Relaxed crystal structures

Y3InSe5 (P21/m), relaxed in r2SCAN+rVV10:
{"group": "P2_1/m", "cell": {"a": 7.48, "b": 4.121, "c": 16.437, "beta": 92}, "sites": [["Se", "2e", 0.7925, 0.25, 0.9888], ["Y", "2e", 0.0763, 0.25, 0.1105], ["In", "2e", 0.5671, 0.75, 0.0996], ["Se", "2e", 0.3912, 0.25, 0.2144], ["Se", "2e", 0.9191, 0.75, 0.2111], ["Y", "2e", 0.7469, 0.25, 0.3221], ["Y", "2e", 0.2478, 0.75, 0.3272], ["Se", "2e", 0.0739, 0.25, 0.4044], ["Se", "2e", 0.5868, 0.75, 0.4023]]}

Y4In2Se7 (P21/m), relaxed in r2SCAN+rVV10:
{"group": "P2_1/m", "cell": {"a": 7.65, "b": 4.114, "c": 23.252, "beta": 93.45}, "sites": [["Se", "2e", 0.22, 0.25, 0.9964], ["Y", "2e", 0.9441, 0.25, 0.0747], ["In", "2e", 0.4413, 0.75, 0.0761], ["Se", "2e", 0.1026, 0.75, 0.1442], ["Se", "2e", 0.683, 0.25, 0.1569], ["Y", "2e", 0.8387, 0.75, 0.2269], ["In", "2e", 0.3466, 0.25, 0.2207], ["Se", "2e", 0.5515, 0.75, 0.3001], ["Se", "2e", 0.016, 0.25, 0.2973], ["Y", "2e", 0.2093, 0.75, 0.3756], ["Y", "2e", 0.7122, 0.25, 0.3794], ["Se", "2e", 0.9041, 0.75, 0.4329], ["Se", "2e", 0.3895, 0.25, 0.4305]]}

Y3InSe5 (P2/m), relaxed in r2SCAN+rVV10:
{"group": "P2/m", "cell": {"a": 7.122, "b": 4.116, "c": 34.879, "beta": 93.24}, "sites": [["Y", "1a", 0, 0, 0], ["Y", "1e", 0.5, 0.5, 0], ["Se", "2m", 0.6794, 0, 0.046], ["Se", "2n", 0.1794, 0.5, 0.0465], ["In", "2m", 0.3651, 0, 0.1083], ["In", "2n", 0.8632, 0.5, 0.1122], ["Se", "2m", 0.0398, 0, 0.1737], ["Se", "2n", 0.5568, 0.5, 0.175], ["Y", "2m", 0.7235, 0, 0.2222], ["Y", "2n", 0.2308, 0.5, 0.2188], ["Se", "2m", 0.399, 0, 0.2648], ["Se", "2n", 0.9179, 0.5, 0.2679], ["Y", "2m", 0.0987, 0, 0.3207], ["Se", "2m", 0.7974, 0, 0.3633], ["Se", "2n", 0.2898, 0.5, 0.3602], ["Y", "2m", 0.4834, 0, 0.4148], ["Y", "2n", 0.9738, 0.5, 0.4159], ["Se", "2m", 0.1622, 0, 0.4542], ["Se", "2n", 0.6497, 0.5, 0.4551]]}

Lu4In2Se7 (P21/m), relaxed in r2SCAN+rVV10:
{"group": "P2_1/m", "cell": {"a": 7.556, "b": 3.999, "c": 22.853, "beta": 93.2}, "sites": [["Se", "2e", 0.2178, 0.25, 0.9959], ["Lu", "2e", 0.9464, 0.25, 0.0746], ["In", "2e", 0.4444, 0.75, 0.0766], ["Se", "2e", 0.1033, 0.75, 0.1439], ["Se", "2e", 0.6898, 0.25, 0.1575], ["Lu", "2e", 0.8438, 0.75, 0.2273], ["In", "2e", 0.3498, 0.25, 0.2207], ["Se", "2e", 0.5597, 0.75, 0.3004], ["Se", "2e", 0.019, 0.25, 0.2982], ["Lu", "2e", 0.2053, 0.75, 0.3769], ["Lu", "2e", 0.7123, 0.25, 0.3791], ["Se", "2e", 0.9025, 0.75, 0.4343], ["Se", "2e", 0.3904, 0.25, 0.4306]]}

La4In2Se7 (P21/m), relaxed in r2SCAN+rVV10:
{"group": "P2_1/m", "cell": {"a": 7.899, "b": 4.39, "c": 23.795, "beta": 94.42}, "sites": [["Se", "2e", 0.2242, 0.25, 0.9983], ["La", "2e", 0.9386, 0.25, 0.0754], ["In", "2e", 0.4329, 0.75, 0.076], ["Se", "2e", 0.1004, 0.75, 0.1464], ["Se", "2e", 0.6679, 0.25, 0.1568], ["La", "2e", 0.8268, 0.75, 0.2283], ["In", "2e", 0.34, 0.25, 0.2233], ["Se", "2e", 0.5389, 0.75, 0.3026], ["Se", "2e", 0.0075, 0.25, 0.2989], ["La", "2e", 0.2122, 0.75, 0.3761], ["La", "2e", 0.7106, 0.25, 0.3851], ["Se", "2e", 0.9071, 0.75, 0.435], ["Se", "2e", 0.3845, 0.25, 0.4339]]}

Y4In2Se7 (P21/m), relaxed in r2SCAN:
{"group": "P2_1/m", "cell": {"a": 7.695, "b": 4.136, "c": 23.642, "beta": 93.41}, "sites": [["Se", "2e", 0.218, 0.25, 0.9963], ["Y", "2e", 0.9444, 0.25, 0.074], ["In", "2e", 0.4395, 0.75, 0.075], ["Se", "2e", 0.1016, 0.75, 0.1423], ["Se", "2e", 0.685, 0.25, 0.1555], ["Y", "2e", 0.8395, 0.75, 0.2242], ["In", "2e", 0.3491, 0.25, 0.2189], ["Se", "2e", 0.5541, 0.75, 0.2967], ["Se", "2e", 0.0143, 0.25, 0.2944], ["Y", "2e", 0.2042, 0.75, 0.3722], ["Y", "2e", 0.7103, 0.25, 0.3749], ["Se", "2e", 0.9, 0.75, 0.4282], ["Se", "2e", 0.3868, 0.25, 0.4244]]}

Y4In2Se7 (C2/m), relaxed in r2SCAN+rVV10:
{"group": "C2/m", "cell": {"a": 7.096, "b": 12.289, "c": 50.506, "beta": 92.69}, "sites": [["Y", "2a", 0, 0, 0], ["Se", "4i", 0.6846, 0, 0.0331], ["Se", "8j", 0.6742, 0.3366, 0.0331], ["Y", "4i", 0.357, 0, 0.065], ["Y", "8j", 0.3541, 0.3323, 0.065], ["Se", "4i", 0.0329, 0, 0.0974], ["Se", "8j", 0.0322, 0.3335, 0.097], ["In", "4i", 0.7139, 0, 0.1413], ["In", "8j", 0.7138, 0.3345, 0.1413], ["Se", "4i", 0.3946, 0, 0.1852], ["Se", "8j", 0.3953, 0.3335, 0.1856], ["Y", "4i", 0.0705, 0, 0.2176], ["Y", "8j", 0.0734, 0.3324, 0.2175], ["Se", "4i", 0.7429, 0, 0.2495], ["Se", "8j", 0.7533, 0.3366, 0.2495], ["Y", "4i", 0.4274, 0, 0.2826], ["Se", "4i", 0.1119, 0, 0.3156], ["Se", "8j", 0.1018, 0.3367, 0.3156], ["Y", "4i", 0.7844, 0, 0.3476], ["Y", "8j", 0.7815, 0.3324, 0.3476], ["Se", "4i", 0.4599, 0, 0.3799], ["Se", "8j", 0.4598, 0.3333, 0.3795], ["In", "4i", 0.1423, 0, 0.4237], ["In", "8j", 0.1406, 0.3339, 0.4238], ["Se", "4i", 0.8225, 0, 0.4679], ["Se", "8j", 0.8227, 0.3334, 0.4679], ["Y", "2d", 0, 0.5, 0.5], ["Y", "4h", 0, 0.1667, 0.5]]}
